Relaxed structures: P63/mmc La(0001) on Fm-3m NaF(100)

5 cells of La(0001) on 6 of NaF(100), with [1-100] along [011]; the film is strained by +2.9% and −1.0% in the plane and −1.1% along its normal. The learned potential PET-MAD placed the film on the substrate, for up to three pairs of terminations. DFT then relaxed up to 6 Å on each side of the interface, with the rest of the substrate held and the rest of the film rigid, and the same atoms of each slab alone.

The interface (F48La20Na48), relaxed in r2SCAN+rVV10:
116
Lattice="-6.4288 0 0 -3.2144 -9.6432 0 0 0 40.96" pbc="T T F"
Na -8.035 -8.039 6.799
Na -4.821 -8.039 6.799
F -6.427 -6.431 6.763
F -3.212 -6.431 6.763
Na -8.035 -4.824 6.799
Na -4.821 -4.824 6.799
F -6.427 -3.216 6.763
F -3.212 -3.216 6.763
Na -4.821 -1.61 6.799
Na -1.607 -1.61 6.799
F -6.427 -0.002 6.763
F -3.212 -0.002 6.763
Na -9.637 -9.64 9.073
Na -6.423 -9.64 9.073
F -8.028 -8.032 9.079
F -4.814 -8.032 9.079
Na -6.423 -6.426 9.073
Na -3.209 -6.426 9.073
F -8.028 -4.818 9.079
F -4.814 -4.818 9.079
Na -6.423 -3.212 9.073
Na -3.209 -3.212 9.073
F -4.814 -1.603 9.079
F -1.6 -1.603 9.079
Na -8.036 -8.036 11.367
Na -4.822 -8.036 11.367
F -6.429 -6.429 11.367
F -3.214 -6.429 11.367
Na -4.822 -4.822 11.367
Na -1.607 -4.822 11.367
F -6.429 -3.214 11.367
F -3.214 -3.214 11.367
Na -4.822 -1.607 11.367
Na -1.607 -1.607 11.367
F -3.214 0 11.367
F 0 0 11.367
F -8.036 -8.036 13.64
F -4.822 -8.036 13.64
Na -6.429 -6.429 13.64
Na -3.214 -6.429 13.64
F -4.822 -4.822 13.64
F -1.607 -4.822 13.64
Na -6.429 -3.214 13.64
Na -3.214 -3.214 13.64
F -4.822 -1.607 13.64
F -1.607 -1.607 13.64
Na -3.214 0 13.64
Na 0 0 13.64
Na -8.036 -8.036 15.913
Na -4.822 -8.036 15.913
F -6.429 -6.429 15.913
F -3.214 -6.429 15.913
Na -4.822 -4.822 15.913
Na -1.607 -4.822 15.913
F -6.429 -3.214 15.913
F -3.214 -3.214 15.913
Na -4.822 -1.607 15.913
Na -1.607 -1.607 15.913
F -3.214 0 15.913
F 0 0 15.913
F -8.035 -8.038 18.216
F -4.821 -8.04 18.207
Na -6.438 -6.431 18.213
Na -3.202 -6.431 18.214
F -4.821 -4.832 18.192
F -1.606 -4.818 18.212
Na -6.429 -3.216 18.201
Na -3.212 -3.216 18.2
F -4.821 -1.613 18.21
F -1.606 -1.596 18.194
Na -6.416 0.001 18.215
Na -3.225 0.001 18.215
Na -4.821 -8.039 20.47
F -6.463 -6.43 20.516
F -3.179 -6.43 20.517
Na -4.822 -4.842 20.453
Na -1.605 -4.815 20.536
F -6.429 -3.211 20.486
F -3.214 -3.212 20.482
Na -4.821 -1.627 20.52
Na -1.605 -1.587 20.454
F -6.383 -0.008 20.534
F -3.258 -0.009 20.533
Na -8.034 -8.034 20.554
F -4.827 -8.028 22.625
F -4.83 -4.769 22.636
F -1.613 -1.639 22.639
Na -6.459 -3.231 22.783
Na -3.195 -3.234 22.767
Na -6.359 -6.403 22.873
Na -3.295 -6.406 22.871
Na -3.138 -0.011 22.884
Na -0.081 -0.008 22.887
F -1.617 -4.813 23.017
F -8.038 -8.05 23.177
F -4.822 -1.682 23.192
La -8.027 -8.058 25.82
La -4.828 -2.165 25.81
La -1.69 -4.446 25.961
La -4.848 -6.303 26.435
La -1.591 -0.461 26.407
La -2.551 -6.056 28.944
La -5.825 -4.072 28.865
La -2.613 -2.227 28.953
La -5.806 -0.239 28.969
La -5.855 -8.06 29.122
La -3.873 -8.371 31.986
La -7.087 -6.442 31.986
La -3.873 -4.514 31.986
La -7.087 -2.585 31.986
La -3.873 -0.656 31.986
La -6.008 -8.367 34.734
La -2.794 -6.438 34.734
La -6.008 -4.509 34.734
La -2.794 -2.581 34.734
La -6.008 -0.652 34.734

The strained slab of P63/mmc La(0001) alone (La20), relaxed in r2SCAN+rVV10:
20
Lattice="-6.4288 0 0 -3.2144 -9.6432 0 0 0 21.6" pbc="T T F"
La -6.725 -8.544 6.463
La -3.511 -6.615 6.463
La -6.725 -4.686 6.463
La -3.511 -2.758 6.463
La -0.296 -0.829 6.463
La -4.647 -8.536 9.259
La -7.861 -6.607 9.259
La -4.647 -4.679 9.259
La -1.433 -2.75 9.259
La -4.647 -0.821 9.259
La -6.845 -8.529 12.336
La -3.631 -6.6 12.336
La -6.845 -4.671 12.336
La -3.631 -2.743 12.336
La -0.416 -0.814 12.336
La -8.98 -8.524 15.084
La -5.766 -6.596 15.084
La -2.551 -4.667 15.084
La -5.766 -2.738 15.084
La -2.551 -0.81 15.084
